Relaxed structures from a DFT study of a Si dangling bond (backed by two Si and one O) near the interface of Al2O3 on Si(001)

They can include metastable forms and reference structures, such as a clean host or a free molecule. Learned potentials proposed many of the starting structures, and made any amorphous part.

A reaction's end (Al54H5O93Si104, net moment 1 μB), relaxed in HSE06:
256
Lattice="10.8885 0 0 0 10.8885 0 0.0498 0.3116 31.9149" pbc="T T T"
O 1.378 4.282 0.111
H 4.325 1.191 0.19
O 4.011 7.104 0.151
Si 5.362 0.141 0.42
Si 5.089 5.934 0.541
Si 8.361 2.584 0.558
Si 0.17 5.331 0.56
Si 7.96 8.569 0.641
Si 10.704 0.474 0.683
Si 2.529 3.25 0.697
Si 3.009 8.26 0.74
Si 1.352 6.977 1.834
Si 6.794 6.968 1.849
Si 6.849 1.354 1.851
Si 9.527 4.176 1.902
Si 9.526 9.719 1.901
Si 1.441 1.573 1.96
Si 4.102 4.353 1.995
Si 4.265 9.691 2.029
Si 5.516 2.859 3.175
Si 8.179 5.592 3.199
Si 0.041 8.338 3.216
Si 8.187 0.135 3.333
Si 2.812 0.166 3.27
Si 10.891 2.872 3.322
Si 2.699 5.675 3.318
Si 5.551 8.301 3.358
Si 4.146 1.555 4.61
Si 6.839 4.229 4.582
Si 1.376 4.262 4.65
Si 9.546 6.973 4.575
Si 1.407 9.695 4.597
Si 9.552 1.508 4.671
Si 4.108 6.986 4.663
Si 6.876 9.657 4.714
Si 0.05 0.147 5.981
Si 5.484 0.175 5.994
Si 2.762 2.892 5.975
Si 8.192 2.896 5.988
Si 0.015 5.628 5.979
Si 5.477 5.586 5.961
Si 8.237 8.298 6.024
Si 2.756 8.352 5.994
Si 1.405 1.516 7.339
Si 4.124 4.245 7.332
Si 9.558 4.255 7.345
Si 6.84 6.938 7.346
Si 1.399 6.978 7.345
Si 6.848 1.53 7.361
Si 4.116 9.699 7.354
Si 9.598 9.681 7.353
Si 2.752 0.155 8.711
Si 8.231 0.157 8.7
Si 0.033 2.877 8.694
Si 5.476 2.899 8.698
Si 2.774 5.605 8.689
Si 8.206 5.6 8.715
Si 0.057 8.338 8.713
Si 5.484 8.321 8.696
Si 4.121 1.523 10.037
Si 1.404 4.242 10.036
Si 6.869 9.678 10.047
Si 9.573 1.517 10.091
Si 6.848 4.239 10.069
Si 4.136 6.952 10.071
Si 9.569 6.991 10.051
Si 1.398 9.687 10.096
Si 5.523 0.19 11.365
Si 2.747 2.858 11.388
Si 8.178 2.867 11.44
Si 0.047 5.624 11.37
Si 5.538 5.622 11.441
Si 2.764 8.304 11.423
Si 8.216 8.328 11.439
Si 0.033 0.149 11.476
Si 4.165 4.186 12.693
Si 9.544 4.299 12.706
Si 4.188 9.696 12.672
Si 1.409 1.527 12.812
Si 6.833 1.493 12.835
Si 1.385 6.941 12.782
Si 6.909 6.972 12.854
Si 9.527 9.688 12.851
Si 2.826 5.526 14.007
Si 10.845 2.948 14.055
Si 5.534 8.428 14.099
Si 2.864 11 14.06
Si 5.455 2.873 14.165
Si 8.281 5.578 14.225
Si 10.883 8.281 14.165
Si 8.155 0.154 14.269
Si 4.16 6.973 15.259
Si 1.444 4.196 15.359
Si 1.45 9.675 15.361
Si 9.504 1.661 15.515
Si 6.839 4.201 15.532
Si 4.109 1.481 15.555
Si 9.606 6.946 15.683
Si 6.776 9.689 15.708
Si 0.474 0.611 16.395
Si 2.162 2.289 16.559
Si 5.704 5.91 16.643
Si 2.681 8.136 16.613
Si 0.525 5.807 16.759
Si 7.962 2.729 17.039
Si 7.983 8.108 17.02
Si 5.607 0.437 17.084
O 1.575 7.021 17.143
O 6.859 6.92 17.276
O 6.979 1.382 17.501
H 0.166 0.323 17.825
H 4.926 5.361 17.77
O 3.595 8.707 17.8
O 2.181 2.356 18.222
O 0.451 5.043 18.207
O 8.527 8.759 18.387
O 8.291 3.342 18.47
O 5.209 0.377 18.719
Al 1.071 3.621 19.248
Al 1.617 0.849 19.281
O 1.49 10.029 19.289
Al 7.036 0.885 19.401
Al 3.735 8.258 19.456
O 8.792 0.602 19.604
O 2.506 4.66 19.612
O 5.431 7.598 19.625
O 0.354 2.046 19.689
O 5.414 4.691 19.834
Al 1.166 6.038 19.758
O 7.923 5.601 19.864
Al 8.653 9.628 19.93
O 2.249 7.468 20
Al 7.643 3.765 20.144
Al 6.262 6.14 20.057
O 10.695 7.194 20.098
O 6.589 2.288 20.312
O 6.916 10.161 20.306
Al 4.456 0.21 20.402
Al 0.859 8.773 20.356
O 2.911 1.052 20.492
Al 9.841 1.59 20.63
Al 3.909 4.415 20.592
O 0.283 4.665 20.575
Al 9.125 6.622 20.704
O 4.294 9.405 20.682
O 10.171 9.613 20.812
Al 6.03 8.718 20.962
O 8.081 8.097 21.081
O 9.076 3.119 21.159
O 4.147 3.021 21.642
O 6.126 6.587 21.804
O 5.239 0.722 21.917
O 10.619 0.915 22.044
O 3.42 5.479 22.024
Al 2.828 1.886 22.056
Al 5.866 2.487 22.065
O 6.942 4.04 22.057
Al 10.446 4.429 22.144
O 1.381 9.188 22.115
O 9.095 5.681 22.231
O 1.549 3.098 22.391
Al 10.65 10.02 22.52
O 6.224 9.127 22.729
Al 4.671 6.449 22.764
O 7.375 1.657 22.907
Al 8.214 8.429 22.885
Al 6.675 10.919 22.907
Al 8.338 3.106 22.964
Al 2.186 4.627 22.992
O 0.731 5.588 23.057
Al 7.235 5.56 23.1
O 10.003 8.287 23.184
O 2.178 0.864 23.318
O 3.995 7.951 23.254
O 8.356 10.2 23.254
O 10.085 3.155 23.432
Al 2.436 8.745 23.406
Al 0.444 1.795 23.501
Al 10.915 6.975 23.947
O 5.307 2.718 23.981
O 5.5 5.552 23.999
O 7.665 7.136 23.956
O 10.757 10.802 24.245
O 7.978 4.337 24.304
Al 4.989 9.163 24.272
O 2.997 4.138 24.462
O 5.736 10.811 24.491
O 1.479 7.818 24.573
Al 4.767 4.189 24.719
O 3.206 9.732 24.719
Al 9.143 10.461 24.837
Al 2.148 0.417 25.074
Al 5.089 1.404 25.094
O 1.059 2.037 25.288
O 10.285 6.133 25.362
Al 8.892 5.052 25.588
Al 7.409 7.667 25.643
O 5.72 8.279 25.641
O 3.454 1.541 25.669
O 8.57 9.024 25.697
Al 2.356 3.109 25.855
O 8.546 0.574 26.188
Al 2.019 8.423 26.193
O 7.741 6.087 26.435
O 1.455 10.205 26.44
O 4.527 4.321 26.494
O 5.871 1.97 26.589
O 1.869 4.845 26.652
O 9.884 4.212 26.812
O 3.486 7.414 26.751
Al 0.287 5.733 26.933
Al 3.439 5.684 27.072
Al 7.362 1.341 27.195
O 0.822 7.504 27.182
Al 5.207 8.099 27.416
Al 8.246 9.739 27.355
O 2.813 2.836 27.725
Al 4.758 2.842 27.714
O 7.261 8.272 27.664
Al 0.43 10.853 27.746
O 9.956 9.714 27.939
Al 9.677 2.97 27.992
O 7.968 2.638 28.168
Al 7.631 6.576 28.158
O 7.083 10.862 28.239
O 10.622 1.512 28.325
O 5.667 6.524 28.251
O 4.714 9.408 28.386
O 9.45 6.881 28.519
Al 10.657 8.126 28.472
O 0.514 5.228 28.698
Al 1.92 4.191 28.764
O 3.345 5.257 28.84
O 4.472 1.327 28.857
O 1.81 10.944 28.942
Al 2.737 1.532 28.977
O 5.63 3.769 28.975
Al 5.5 10.706 29.163
O 7.973 5.223 29.287
Al 5.021 5.391 29.423
Al 7.318 3.631 29.533
Al 9.821 5.41 29.624
O 9.894 3.506 29.677
O 1.646 2.714 29.838
O 0.558 8.603 29.875
Al 10.868 2.086 30.163
Al 1.396 9.951 30.383
O 5.839 10.748 30.885
O 0.404 0.457 31.035
O 5.516 5.59 31.041
O 7.538 3.166 31.161
O 10.251 6.026 31.181
H 8.421 8.52 31.173
H 3.336 3.063 31.446
O 2.603 9.613 31.515
O 9.787 2.004 31.897
